Relaxed point defects in Si2SeS3 (I41/acd)

Each is one defect in a periodic cell, named by the atoms that it adds and removes. Nearby atoms may have rearranged, and its site needn't be the most stable one. Unless it was free, the lattice is the bulk crystal's, which may come from another functional.

One S vacancy (S23Se8Si16, charge +2), loosely relaxed in r2SCAN:
47
Lattice="-11.3624 0 0 0 -11.3624 0 -5.6812 -5.6812 9.2989" pbc="T T T"
S -0.013 -8.472 0.005
Si -4.971 -0.998 0.03
Se -8.594 -5.099 0.07
S -5.807 -2.881 0.552
Si -7.069 -9.402 0.812
Si -4.203 -7.559 0.983
Si -10.002 -3.786 1.302
Si -1.409 -1.947 1.3
S -5.945 -11.108 1.786
S -3.063 -9.034 2.039
S -8.085 -8.204 2.205
S -5.11 -6.107 2.263
S -11.797 -11.734 2.394
S -10.928 -5.328 2.459
S -2.499 -3.34 2.469
S -8.869 -2.412 2.48
Si -4.535 -10.019 3.196
Si -6.527 -7.253 3.344
Si -10.439 -12.851 3.582
Si -12.294 -4.217 3.641
Se -3.368 -11.567 4.34
S -5.681 -2.972 4.297
S -5.646 -8.823 4.545
Se -7.868 -5.882 4.565
Se -9.196 -11.251 4.714
Se -13.56 -5.705 4.82
S -11.373 -14.171 4.968
S -10.846 -8.116 5.024
Si -4.757 -12.908 5.594
Si -10.786 -10.056 5.681
Si -6.63 -4.31 5.673
Si -12.283 -6.936 6.217
S -6.127 -11.745 6.723
S -8.176 -14.679 6.778
S -14.577 -13.792 6.788
S -5.275 -5.38 6.908
S -13.843 -8.09 7.064
S -11.714 -10.934 7.276
S -11.145 -5.681 7.509
Si -7.061 -13.267 7.923
Si -15.711 -15.141 7.98
Si -12.815 -9.38 8.371
S -11.326 -14.064 8.908
Se -8.465 -11.908 9.11
Se -8.425 -6.509 9.101
Se -14.294 -16.445 9.198
S -5.694 -8.539 9.255

One S vacancy (S23Se8Si16, charge -2), loosely relaxed in r2SCAN:
47
Lattice="-11.3624 0 0 0 -11.3624 0 -5.6812 -5.6812 9.2989" pbc="T T T"
Se -8.541 -10.753 0.016
Se -2.826 -6.277 0.003
S -11.361 -8.506 0.155
S -5.913 -2.609 0.416
Si -10.02 -3.92 1.04
Si -1.424 -2.016 1.026
Si -7.069 -9.445 1.155
Si -4.307 -7.562 1.172
S -11.816 -11.852 2.139
S -10.97 -5.429 2.235
S -8.931 -2.537 2.18
S -6.107 -10.994 2.272
S -3.199 -8.962 2.33
S -5.259 -6.031 2.335
S -2.523 -3.373 2.252
S -8.171 -8.091 2.36
Si -10.361 -12.846 3.404
Si -12.331 -4.29 3.426
Si -4.737 -9.92 3.476
Si -6.633 -7.157 3.509
S -5.728 -2.9 4.463
Se -9.221 -11.433 4.563
Se -3.435 -11.417 4.608
Se -13.621 -5.716 4.618
Se -7.961 -5.757 4.719
S -11.372 -2.904 4.704
S -5.669 -8.544 4.826
S -10.969 -8.262 4.767
Si -4.774 -12.854 5.765
Si -6.653 -4.259 5.833
Si -12.205 -7.025 5.903
Si -9.916 -9.305 6.457
S -14.58 -13.795 6.903
S -6.159 -11.751 6.932
S -13.777 -8.089 6.931
S -8.193 -14.674 6.974
S -5.26 -5.346 7.017
S -11.45 -10.742 7.2
S -11.106 -5.768 7.224
Si -15.667 -15.147 8.129
Si -7.082 -13.275 8.116
Si -10.301 -7.584 8.121
Si -12.668 -9.394 8.226
S -5.762 -8.714 8.999
S -11.383 -14.142 9.127
Se -14.232 -10.836 9.129
Se -8.518 -6.432 9.089

One S vacancy (S23Se8Si16, charge +1, atomic moments summing to 0.5 μB), loosely relaxed in r2SCAN:
47
Lattice="-11.3624 0 0 0 -11.3624 0 -5.6812 -5.6812 9.2989" pbc="T T T"
S -11.358 -8.448 0.021
Si -4.992 -1.01 0.018
Se -8.576 -5.123 0.056
S -5.965 -2.762 0.664
Si -7.042 -9.389 0.855
Si -4.189 -7.553 1.002
Si -1.434 -2.018 1.231
Si -10.001 -3.82 1.265
S -5.92 -11.08 1.824
S -3.04 -9.029 2.049
S -8.063 -8.195 2.25
S -11.854 -11.782 2.282
S -5.092 -6.097 2.282
S -2.518 -3.4 2.419
S -8.906 -2.399 2.414
S -10.911 -5.348 2.454
Si -4.513 -10.005 3.215
Si -6.501 -7.243 3.375
Si -10.46 -12.818 3.525
Si -12.306 -4.245 3.616
S -5.664 -2.978 4.323
Se -3.357 -11.574 4.352
S -5.598 -8.796 4.577
Se -7.847 -5.879 4.6
Se -9.361 -11.219 4.683
Se -13.553 -5.695 4.846
S -11.411 -14.158 4.899
S -10.69 -8.064 5.132
Si -11.256 -10.121 5.402
Si -4.746 -12.904 5.614
Si -6.614 -4.306 5.703
Si -12.204 -6.979 6.16
S -6.135 -11.743 6.718
S -8.166 -14.678 6.8
S -14.564 -13.78 6.812
S -5.26 -5.368 6.945
S -13.763 -8.157 7.013
S -11.42 -10.777 7.441
S -11.213 -5.658 7.545
Si -7.05 -13.26 7.935
Si -15.69 -15.126 8.009
Si -12.743 -9.422 8.372
S -11.321 -14.043 8.931
Se -8.454 -6.591 9.023
Se -8.435 -11.91 9.142
Se -14.287 -16.419 9.246
S -5.721 -8.632 9.2

One S vacancy (S23Se8Si16, charge -1, atomic moments summing to 0.5 μB), relaxed in r2SCAN:
47
Lattice="-11.3624 0 0 0 -11.3624 0 -5.6812 -5.6812 9.2989" pbc="T T T"
Se -2.817 -6.27 0.015
S -11.353 -8.507 0.17
S -5.768 -2.77 0.284
Si -7.059 -9.451 1.139
Si -1.375 -1.99 1.062
Si -4.301 -7.572 1.163
Si -9.951 -3.825 1.187
S -11.837 -11.76 2.18
S -6.112 -11.009 2.263
S -3.199 -8.973 2.326
S -8.165 -8.087 2.336
S -5.245 -6.039 2.325
S -2.486 -3.321 2.296
S -8.89 -2.399 2.334
S -10.909 -5.334 2.373
Si -10.415 -12.739 3.475
Si -4.744 -9.925 3.47
Si -6.626 -7.157 3.495
Si -12.308 -4.2 3.51
S -5.717 -2.88 4.467
Se -3.438 -11.404 4.614
S -11.209 -8.387 4.604
Se -9.198 -11.268 4.656
Se -7.947 -5.743 4.697
Se -13.634 -5.631 4.674
S -11.392 -14.135 4.801
S -5.687 -8.553 4.82
Si -4.768 -12.838 5.778
Si -6.642 -4.25 5.829
Si -12.289 -7.068 5.852
Si -10.219 -9.533 6.18
S -14.574 -13.764 6.925
S -8.183 -14.664 6.977
S -6.146 -11.735 6.959
S -13.836 -8.085 6.962
S -5.246 -5.334 7.01
S -11.658 -10.882 7.081
S -10.987 -5.951 7.098
Si -10.186 -7.772 7.968
Si -15.659 -15.137 8.131
Si -7.069 -13.271 8.13
Si -12.735 -9.447 8.198
Se -8.453 -6.565 8.951
S -11.366 -14.162 9.11
S -5.643 -8.648 9.095
Se -14.191 -16.441 9.278
Se -14.208 -10.809 9.292

One Se vacancy (S24Se7Si16, charge +2), relaxed in r2SCAN:
47
Lattice="-11.3624 0 0 0 -11.3624 0 -5.6812 -5.6812 9.2989" pbc="T T T"
Se -2.84 -6.273 0.004
Se -2.758 -0.506 0.031
S -11.378 -8.545 0.174
S -5.641 -2.799 0.235
Si -9.989 -3.921 1.063
Si -1.362 -1.958 1.099
Si -7.081 -9.45 1.154
Si -4.307 -7.575 1.164
S -10.96 -5.438 2.218
S -11.677 -11.813 2.331
S -6.165 -10.996 2.326
S -3.212 -8.97 2.342
S -5.247 -6.028 2.311
S -2.495 -3.293 2.295
S -8.811 -2.554 2.329
S -8.182 -8.077 2.353
Si -10.541 -13.281 3.226
Si -12.362 -4.355 3.391
Si -4.762 -9.902 3.499
Si -6.627 -7.134 3.496
S -11.35 -8.401 4.51
S -5.69 -2.847 4.452
Se -3.442 -11.364 4.644
Se -13.697 -5.69 4.643
Se -7.945 -5.683 4.649
S -5.681 -8.507 4.841
S -11.342 -2.989 4.792
Si -4.763 -12.817 5.793
Si -6.629 -4.223 5.798
Si -12.359 -7.019 5.904
Si -10.538 -9.461 6.078
S -8.183 -14.641 6.942
S -14.573 -13.748 6.951
S -6.16 -11.724 6.971
S -11.668 -10.926 6.983
S -8.807 -8.812 6.968
S -13.854 -8.072 7.008
S -5.241 -5.329 6.976
S -10.95 -5.93 7.063
Si -15.665 -15.144 8.13
Si -7.077 -13.27 8.139
Si -12.717 -9.408 8.199
Si -9.982 -7.441 8.231
S -11.377 -14.18 9.118
S -5.647 -8.558 9.06
Se -14.202 -16.452 9.288
Se -14.113 -10.849 9.275

One Se vacancy (S24Se7Si16, charge -2), loosely relaxed in r2SCAN:
47
Lattice="-11.3624 0 0 0 -11.3624 0 -5.6812 -5.6812 9.2989" pbc="T T T"
Se -2.906 -6.26 0.009
S -11.425 -8.506 0.166
S -5.681 -2.94 0.155
Se -2.902 -0.569 0.211
Si -9.932 -3.788 1.084
Si -7.14 -9.452 1.159
Si -4.363 -7.569 1.174
Si -1.303 -1.835 1.27
S -10.93 -5.349 2.19
S -8.773 -2.513 2.244
S -6.223 -10.997 2.327
S -5.32 -6.034 2.321
S -3.268 -8.945 2.364
S -8.236 -8.082 2.352
S -2.412 -3.273 2.394
S -11.674 -11.779 2.456
Si -4.818 -9.903 3.492
Si -6.694 -7.143 3.506
Si -12.228 -4.259 3.505
Si -10.101 -12.796 3.72
S -11.232 -8.321 4.45
S -5.768 -2.847 4.462
Se -3.51 -11.377 4.632
Se -13.605 -5.665 4.66
Se -8.006 -5.695 4.665
S -5.746 -8.524 4.839
S -11.216 -3.033 4.845
Si -10.124 -9.931 5.552
Si -4.829 -12.821 5.792
Si -12.236 -7.101 5.803
Si -6.704 -4.222 5.81
S -11.687 -10.958 6.817
S -14.639 -13.771 6.925
S -13.783 -8.096 6.907
S -8.241 -14.634 6.961
S -6.229 -11.718 6.953
S -8.791 -8.87 7.024
S -5.326 -5.322 6.999
S -10.932 -6.025 7.123
Si -12.666 -9.541 8.016
Si -15.73 -15.136 8.13
Si -7.14 -13.253 8.138
Si -9.931 -7.599 8.205
S -11.428 -14.188 9.136
Se -14.27 -10.81 9.086
S -5.685 -8.457 9.133
Se -14.267 -16.445 9.288

One Se vacancy (S24Se7Si16, charge -1, atomic moments summing to 0.5 μB), relaxed in r2SCAN:
47
Lattice="-11.3624 0 0 0 -11.3624 0 -5.6812 -5.6812 9.2989" pbc="T T T"
Se -8.56 -10.75 0.019
S -5.48 -2.938 0.049
S -11.41 -8.486 0.185
Se -8.363 -4.923 0.271
Si -4.325 -7.598 1.143
Si -7.096 -9.458 1.175
Si -1.323 -1.863 1.162
Si -9.844 -3.57 1.401
S -6.173 -11.012 2.328
S -3.223 -9.011 2.281
S -5.237 -6.055 2.312
S -2.447 -3.293 2.276
S -11.934 -11.641 2.359
S -8.176 -8.093 2.395
S -10.823 -5.177 2.445
S -8.933 -2.149 2.682
Si -4.752 -9.924 3.474
Si -6.605 -7.151 3.51
Si -12.322 -4.163 3.564
Si -10.585 -12.557 3.803
S -11.548 -8.663 4.335
S -5.658 -2.856 4.47
Se -3.447 -11.383 4.628
Se -13.637 -5.716 4.611
Se -7.907 -5.701 4.672
S -5.632 -8.523 4.83
S -11.582 -14.122 4.958
Si -10.517 -10.194 5.509
Si -12.309 -7.242 5.704
Si -4.767 -12.805 5.807
Si -6.617 -4.215 5.81
S -8.913 -9.194 6.645
S -10.832 -6.191 6.819
S -8.184 -14.625 6.922
S -6.186 -11.704 6.945
S -11.908 -11.098 6.929
S -14.597 -13.702 7.007
S -13.806 -8.094 6.996
S -5.242 -5.297 7.013
Si -9.839 -7.768 7.898
Si -7.097 -13.246 8.122
Si -12.664 -9.501 8.119
Si -15.689 -15.105 8.164
S -11.416 -14.199 9.118
Se -8.403 -6.399 9.064
S -16.838 -8.406 9.238
Se -8.563 -11.954 9.279

One Si vacancy (S24Se8Si15, charge -4), loosely relaxed in r2SCAN:
47
Lattice="-11.3624 0 0 0 -11.3624 0 -5.6812 -5.6812 9.2989" pbc="T T T"
Se -8.574 -10.734 0.04
S -5.703 -2.985 0.082
S -11.438 -8.452 0.193
Se -3.043 -0.617 0.24
Si -10.056 -3.792 1.087
Si -7.092 -9.455 1.211
Si -4.349 -7.557 1.152
Si -1.425 -1.846 1.217
S -8.853 -2.454 2.182
S -11.735 -11.735 2.32
S -6.103 -10.991 2.323
S -5.307 -6.022 2.305
S -10.98 -5.315 2.298
S -3.206 -8.874 2.368
S -8.195 -8.098 2.407
S -2.466 -3.243 2.461
Si -10.2 -12.748 3.5
Si -4.736 -9.873 3.499
Si -6.649 -7.136 3.518
Si -12.265 -4.193 3.58
S -11.311 -8.268 4.155
S -5.659 -2.836 4.507
Se -9.049 -11.364 4.606
Se -3.424 -11.302 4.71
Se -7.943 -5.684 4.7
S -11.194 -14.192 4.795
S -5.682 -8.502 4.841
Se -13.54 -5.47 4.924
Si -12.135 -7.233 5.638
Si -4.754 -12.772 5.837
Si -6.636 -4.205 5.833
S -13.719 -8.141 6.833
S -8.19 -14.631 6.955
S -14.597 -13.713 7.018
S -6.178 -11.683 6.966
S -11.902 -11.233 6.951
S -10.834 -6.176 7.024
S -8.614 -9.018 7.12
S -5.282 -5.292 7.06
Si -12.656 -9.672 7.934
Si -7.128 -13.207 8.12
Si -9.849 -7.793 8.089
Si -15.709 -15.087 8.187
S -11.422 -14.208 9.146
Se -14.384 -10.751 9.135
S -5.83 -8.535 9.12
Se -8.668 -11.914 9.183

One Si vacancy (S24Se8Si15, charge -3, atomic moments summing to 0.6 μB), loosely relaxed in r2SCAN:
47
Lattice="-11.3624 0 0 0 -11.3624 0 -5.6812 -5.6812 9.2989" pbc="T T T"
Se -8.581 -10.742 0.017
S -5.539 -2.992 0
S -11.445 -8.46 0.186
Se -2.938 -0.587 0.15
Si -7.113 -9.45 1.191
Si -4.353 -7.563 1.166
Si -9.924 -3.676 1.17
Si -1.38 -1.851 1.171
S -6.167 -10.998 2.334
S -5.306 -6.034 2.328
S -10.878 -5.274 2.257
S -2.457 -3.315 2.296
S -11.827 -11.736 2.401
S -3.226 -8.919 2.353
S -8.21 -8.106 2.404
S -8.874 -2.32 2.444
Si -4.764 -9.889 3.493
Si -6.662 -7.151 3.529
Si -12.315 -4.27 3.482
Si -10.434 -12.789 3.664
S -11.222 -8.275 4.139
S -5.705 -2.848 4.493
Se -3.463 -11.357 4.657
Se -7.969 -5.707 4.704
S -11.397 -14.294 4.845
S -5.685 -8.522 4.847
Se -13.588 -5.602 4.759
Se -9.528 -11.346 5.047
Si -12.089 -7.224 5.581
Si -4.793 -12.791 5.82
Si -6.666 -4.223 5.829
S -13.652 -8.165 6.794
S -11.855 -11.277 6.889
S -8.215 -14.64 6.956
S -14.623 -13.712 7.001
S -6.205 -11.687 6.955
S -8.493 -8.931 7.025
S -10.82 -6.131 6.965
S -5.286 -5.298 7.039
Si -12.547 -9.616 7.906
Si -9.749 -7.722 7.99
Si -7.143 -13.22 8.12
Si -15.726 -15.094 8.174
S -11.424 -14.203 9.145
S -5.627 -8.42 9.132
Se -8.642 -11.92 9.233
Se -14.157 -10.656 9.288

One interstitial S atom (S25Se8Si16, charge -2), loosely relaxed in r2SCAN:
49
Lattice="-11.3624 0 0 0 -11.3624 0 -5.6812 -5.6812 9.2989" pbc="T T T"
S -11.277 -8.791 0.062
Se -2.731 -6.474 0.069
Se -2.931 -0.598 0.195
S -5.77 -2.745 0.252
Si -4.312 -7.715 1.154
Si -10.032 -3.663 1.162
Si -7.435 -9.63 1.27
Si -1.486 -1.946 1.364
S -8.074 -7.641 1.913
S -10.943 -5.293 2.14
S -9.432 -10.156 2.242
S -5.047 -6.02 2.282
S -8.805 -2.309 2.254
S -6.236 -11.076 2.373
S -3.248 -9.035 2.448
S -2.514 -3.463 2.393
S -12.102 -11.882 2.75
Si -9.973 -12.017 2.965
Si -6.622 -7.008 3.287
Si -4.888 -9.902 3.483
Si -12.233 -4.324 3.596
Se -13.504 -6.07 4.382
Se -7.983 -5.572 4.407
S -5.825 -2.738 4.387
S -11.148 -8.691 4.56
S -5.941 -8.476 4.695
Se -3.58 -11.252 4.754
S -11.303 -3.235 4.966
Se -9.291 -11.872 5.161
Si -6.671 -4.226 5.67
Si -4.835 -12.812 5.771
Si -12.181 -7.245 5.765
Si -10.309 -10.034 5.993
S -5.228 -5.398 6.693
S -14.608 -13.8 6.762
S -8.172 -14.773 6.949
S -13.787 -8.112 6.882
S -10.796 -6.114 6.938
S -6.163 -11.807 7.078
S -11.784 -11.011 7.185
S -8.82 -9.057 7.199
Si -15.6 -15.292 7.911
Si -7.027 -13.448 8.143
Si -12.76 -9.419 8.188
Si -9.974 -7.602 8.236
Se -13.801 -16.443 8.63
S -11.341 -14.41 9.243
Se -14.35 -10.65 9.201
S -5.717 -8.259 9.226

One interstitial S atom (S25Se8Si16, charge -1, atomic moments summing to 0.6 μB), loosely relaxed in r2SCAN:
49
Lattice="-11.3624 0 0 0 -11.3624 0 -5.6812 -5.6812 9.2989" pbc="T T T"
Se -2.753 -6.409 0.018
S -11.272 -8.704 0.087
Se -2.939 -0.655 0.133
S -5.761 -2.823 0.226
Si -10.034 -3.707 1.149
Si -7.29 -9.553 1.237
Si -4.281 -7.663 1.15
Si -1.501 -1.996 1.298
S -8.049 -7.682 2.031
S -10.921 -5.284 2.238
S -8.818 -2.345 2.244
S -9.399 -10.178 2.257
S -5.041 -5.989 2.273
S -6.195 -11.025 2.385
S -3.199 -9.007 2.399
S -2.524 -3.475 2.392
S -12.121 -11.962 2.718
Si -10.005 -12.046 2.868
Si -6.561 -6.992 3.346
Si -4.815 -9.87 3.488
Si -12.259 -4.293 3.609
S -5.777 -2.747 4.392
S -11.247 -8.7 4.524
Se -13.548 -5.988 4.462
Se -7.943 -5.579 4.463
Se -3.519 -11.252 4.734
S -5.812 -8.439 4.737
Se -9.381 -11.924 5.078
S -11.402 -3.217 5.096
Si -6.637 -4.207 5.698
Si -4.803 -12.792 5.761
Si -12.23 -7.256 5.778
Si -10.401 -10.059 5.935
S -14.583 -13.767 6.794
S -5.212 -5.367 6.763
S -13.826 -8.125 6.91
S -10.833 -6.146 6.941
S -8.15 -14.745 6.957
S -6.156 -11.772 7.032
S -11.847 -11.056 7.13
S -8.866 -9.103 7.095
Si -15.602 -15.229 7.946
Si -7.02 -13.391 8.132
Si -12.792 -9.467 8.18
Si -9.991 -7.663 8.194
Se -13.852 -16.446 8.727
S -11.338 -14.352 9.22
Se -14.355 -10.72 9.22
S -5.726 -8.342 9.187

One interstitial Se atom (S24Se9Si16, charge -2), loosely relaxed in r2SCAN:
49
Lattice="-11.3624 0 0 0 -11.3624 0 -5.6812 -5.6812 9.2989" pbc="T T T"
Se -2.872 -6.109 0.032
Se -2.807 -0.689 0.042
S -0.543 -8.567 0.118
S -5.669 -2.829 0.148
Se -9.626 -10.904 0.544
Si -6.63 -9.588 1.126
Si -10.08 -3.73 1.176
Si -4.084 -7.502 1.355
Si -1.265 -2.063 1.462
S -7.973 -8.261 2.151
S -10.986 -5.293 2.301
S -12.039 -11.58 2.414
S -5.205 -6.015 2.386
S -2.737 -3.298 2.383
S -8.98 -2.364 2.376
S -5.824 -11.045 2.452
S -3.044 -8.845 2.659
Si -12.255 -3.883 3.311
Si -10.769 -13.013 3.369
Si -6.623 -7.186 3.439
Si -4.622 -9.854 3.713
S -11.33 -8.521 4.444
Se -8.054 -5.656 4.363
S -5.717 -2.796 4.435
Se -9.269 -11.42 4.561
Se -13.519 -5.615 4.594
S -5.753 -8.48 4.914
S -11.543 -14.139 5.001
Se -3.405 -11.342 4.972
Si -6.839 -4.176 5.635
Si -12.274 -7.075 5.715
Si -10.404 -9.937 5.761
Si -4.836 -12.869 5.906
S -8.416 -14.53 6.692
S -8.869 -9.003 6.933
S -13.805 -8.019 6.915
S -10.792 -6.064 6.896
S -5.623 -5.377 6.875
S -6.256 -11.7 6.958
S -11.814 -10.974 6.994
S -14.852 -13.95 7.191
Si -7.368 -13.191 7.995
Si -12.753 -9.426 8.128
Si -9.902 -7.581 8.145
Si -16.188 -15.289 8.215
Se -13.189 -16.561 8.801
S -5.763 -8.498 9.124
S -10.911 -14.23 9.224
Se -14.233 -10.702 9.286

One interstitial Si atom (S24Se8Si17, charge +4), loosely relaxed in r2SCAN:
49
Lattice="-11.3624 0 0 0 -11.3624 0 -5.6812 -5.6812 9.2989" pbc="T T T"
S -5.603 -2.905 0.044
Se -2.963 -6.115 0.065
Se -8.468 -10.935 0.174
S -10.999 -8.8 0.783
Si -1.384 -2.047 0.832
Si -9.892 -3.849 1.037
Si -4.341 -7.571 1.236
Si -6.886 -9.458 1.29
Si -10.172 -10.455 1.763
S -11.776 -11.86 2.25
S -10.873 -5.323 2.235
S -2.387 -3.172 2.293
S -8.779 -2.449 2.258
S -5.991 -11.035 2.379
S -3.159 -8.931 2.371
S -8.074 -8.065 2.373
S -5.251 -6.025 2.378
Si -12.228 -4.201 3.428
Si -10.298 -12.996 3.456
Si -4.65 -9.882 3.599
Si -6.545 -7.139 3.631
Se -9.213 -10.918 3.962
S -11.453 -8.252 4.302
S -5.709 -2.82 4.552
Se -7.933 -5.703 4.748
Se -13.649 -5.462 4.654
Se -3.373 -11.372 4.783
S -11.279 -14.185 4.853
S -5.625 -8.539 4.95
Si -10.514 -9.626 5.589
Si -12.379 -6.974 5.774
Si -4.733 -12.833 5.867
Si -6.631 -4.216 5.859
S -11.753 -10.926 6.695
S -8.879 -8.865 6.698
S -13.863 -8.034 6.885
S -10.963 -5.94 6.971
S -8.259 -14.693 7.065
S -6.099 -11.663 7.104
S -14.608 -13.707 7.188
S -5.319 -5.285 7.164
Si -7.632 -12.873 7.745
Si -12.698 -9.44 7.985
Si -9.992 -7.557 7.997
Si -15.636 -15.178 8.275
S -5.527 -8.526 8.941
S -11.356 -14.206 9.129
Se -14.088 -10.803 9.19
Se -8.482 -6.293 9.15

One interstitial Si atom (S24Se8Si17, charge +3, atomic moments summing to 0.6 μB), loosely relaxed in r2SCAN:
49
Lattice="-11.3624 0 0 0 -11.3624 0 -5.6812 -5.6812 9.2989" pbc="T T T"
Se -2.879 -6.275 0.115
S -5.642 -2.829 0.057
Se -8.697 -10.802 0.273
S -11.308 -8.528 0.276
Si -1.335 -1.849 0.944
Si -9.897 -3.751 0.998
Si -6.942 -9.501 1.167
Si -4.335 -7.622 1.231
S -10.881 -5.26 2.147
Si -10.046 -9.933 2.22
S -8.19 -8.091 2.231
S -8.788 -2.399 2.25
S -11.75 -11.672 2.345
S -6.097 -11.055 2.33
S -5.394 -6.101 2.314
S -2.369 -3.097 2.293
S -3.233 -8.962 2.455
Si -10.322 -12.915 3.431
Si -12.214 -4.167 3.383
Si -4.758 -9.943 3.589
Si -6.677 -7.161 3.618
Se -9.067 -11.109 4.26
S -11.255 -8.417 4.318
Se -13.589 -5.575 4.51
S -5.721 -2.852 4.532
Se -8.01 -5.693 4.712
S -11.251 -14.195 4.805
Se -3.447 -11.388 4.752
S -5.816 -8.612 4.902
Si -10.377 -9.769 5.724
Si -12.284 -7.016 5.68
Si -4.755 -12.866 5.881
Si -6.669 -4.234 5.855
S -11.727 -10.972 6.8
S -13.79 -8.054 6.771
S -8.815 -8.909 6.865
S -10.901 -5.974 6.901
S -14.532 -13.83 7.008
S -5.285 -5.357 7.046
S -8.204 -14.666 7.051
S -6.093 -11.767 7.138
Si -12.68 -9.423 7.981
Si -9.948 -7.531 8.049
Si -15.717 -15.155 8.124
Si -7.152 -13.263 8.228
S -5.548 -8.372 8.977
S -11.328 -14.263 9.09
Se -14.149 -10.744 9.121
Se -8.501 -6.186 9.203

Si in place of one S atom (S23Se8Si17, charge -2), loosely relaxed in r2SCAN:
48
Lattice="-11.3624 0 0 0 -11.3624 0 -5.6812 -5.6812 9.2989" pbc="T T T"
S -0.235 -8.038 0.108
S -5.749 -3.024 0.24
Se -8.866 -10.549 0.289
Se -3.047 -0.7 0.303
Si -4.122 -7.64 0.941
Si -10.016 -3.835 1.119
Si -7.117 -9.375 1.214
Si -1.446 -1.955 1.254
S -6.201 -10.968 2.33
S -3.159 -9.086 2.284
S -5.07 -6.09 2.252
S -10.893 -5.377 2.322
S -8.87 -2.464 2.259
S -11.809 -11.797 2.363
S -8.079 -7.965 2.472
S -2.459 -3.386 2.466
Si -4.686 -9.932 3.432
Si -10.38 -12.903 3.472
Si -6.42 -7.085 3.5
Si -12.244 -4.309 3.559
Se -3.378 -11.512 4.462
S -11.283 -8.6 4.486
S -5.652 -2.944 4.469
Se -9.108 -11.425 4.562
Se -7.841 -5.713 4.733
S -11.261 -14.289 4.849
S -5.51 -8.516 4.816
Se -13.502 -5.743 4.769
Si -4.695 -12.846 5.704
Si -10.33 -9.983 5.88
Si -12.166 -7.245 5.857
Si -6.711 -4.133 5.888
S -6.061 -11.561 6.652
S -8.263 -14.419 6.903
S -11.902 -11.105 6.884
S -14.62 -13.759 7.001
S -13.775 -8.118 6.978
Si -8.463 -9.265 7.071
S -10.767 -6.236 7.08
S -5.444 -5.157 7.254
Si -7.245 -12.815 7.927
Si -12.74 -9.589 8.118
Si -9.876 -7.862 8.246
Si -15.868 -14.902 8.29
Se -8.711 -11.21 8.612
S -11.48 -14.249 9.104
Se -14.331 -10.842 9.186
S -5.776 -8.555 9.155

Si in place of one S atom (S23Se8Si17, charge -1, atomic moments summing to 0.3 μB), relaxed in r2SCAN:
48
Lattice="-11.3624 0 0 0 -11.3624 0 -5.6812 -5.6812 9.2989" pbc="T T T"
S -11.39 -8.409 0.129
S -5.75 -2.883 0.25
Se -2.993 -0.581 0.259
Si -7.093 -9.417 1.126
Si -4.324 -7.539 1.107
Si -10.007 -3.79 1.137
Si -1.429 -1.884 1.225
S -6.136 -10.968 2.245
S -3.19 -8.91 2.277
S -8.175 -8.054 2.34
S -5.257 -6.008 2.289
S -10.923 -5.346 2.295
S -8.871 -2.433 2.304
S -11.787 -11.737 2.36
S -2.47 -3.31 2.426
Si -4.729 -9.885 3.415
Si -10.386 -12.856 3.498
Si -6.616 -7.128 3.477
Si -12.274 -4.267 3.531
S -5.709 -2.87 4.422
Se -3.432 -11.383 4.544
S -11.291 -8.534 4.515
Se -9.117 -11.415 4.655
Se -13.555 -5.714 4.708
Se -7.946 -5.724 4.681
S -11.294 -14.261 4.842
S -5.644 -8.519 4.782
Si -4.756 -12.816 5.72
Si -6.65 -4.219 5.792
Si -10.316 -9.897 5.924
Si -12.207 -7.164 5.859
S -8.189 -14.621 6.925
S -14.579 -13.749 6.885
S -6.135 -11.686 6.876
S -11.838 -11.036 6.975
S -13.8 -8.093 6.963
S -5.283 -5.293 7.014
Si -8.502 -9.098 7.096
S -10.882 -6.07 7.095
Si -15.697 -15.08 8.112
Si -7.096 -13.191 8.057
Si -12.731 -9.503 8.154
Si -9.918 -7.693 8.214
S -11.409 -14.151 9.081
Se -8.595 -11.883 9.176
Se -14.301 -10.788 9.215
S -5.746 -8.506 9.155
Se -14.255 -16.393 9.285

Si in place of one Se atom (S24Se7Si17, charge -2), relaxed in r2SCAN:
48
Lattice="-11.3624 0 0 0 -11.3624 0 -5.6812 -5.6812 9.2989" pbc="T T T"
Se -2.92 -0.612 0.061
S -11.365 -8.529 0.175
S -5.757 -2.839 0.179
Si -10.02 -3.789 1.145
Si -7.066 -9.451 1.151
Si -4.293 -7.561 1.157
Si -1.405 -1.897 1.184
S -6.071 -10.994 2.246
S -11.79 -11.74 2.277
S -3.187 -8.93 2.349
S -8.162 -8.084 2.347
S -5.248 -6.029 2.31
S -10.966 -5.339 2.289
S -8.893 -2.435 2.265
S -2.503 -3.305 2.355
Si -4.733 -9.904 3.473
Si -6.625 -7.139 3.49
Si -12.301 -4.213 3.525
Si -10.279 -12.673 3.558
S -11.347 -8.506 4.498
S -5.696 -2.839 4.483
Se -3.431 -11.373 4.636
Si -8.841 -11.346 4.62
Se -13.649 -5.66 4.681
Se -7.939 -5.687 4.654
S -11.315 -14.203 4.783
S -5.678 -8.529 4.813
Si -10.294 -10.05 5.695
Si -4.744 -12.817 5.81
Si -12.315 -7.151 5.787
Si -6.636 -4.222 5.818
S -14.56 -13.784 6.938
S -13.871 -8.079 6.949
S -8.167 -14.643 6.967
S -6.086 -11.719 7.025
S -11.792 -10.997 6.985
S -8.904 -8.95 7.002
S -10.974 -6.038 7.026
S -5.258 -5.327 7.001
Si -15.66 -15.147 8.142
Si -7.064 -13.259 8.138
Si -12.768 -9.498 8.102
Si -10.018 -7.605 8.145
S -11.369 -14.166 9.123
S -5.767 -8.57 9.11
Se -14.295 -10.785 9.221
Se -14.201 -16.452 9.297
Se -8.519 -11.939 9.289
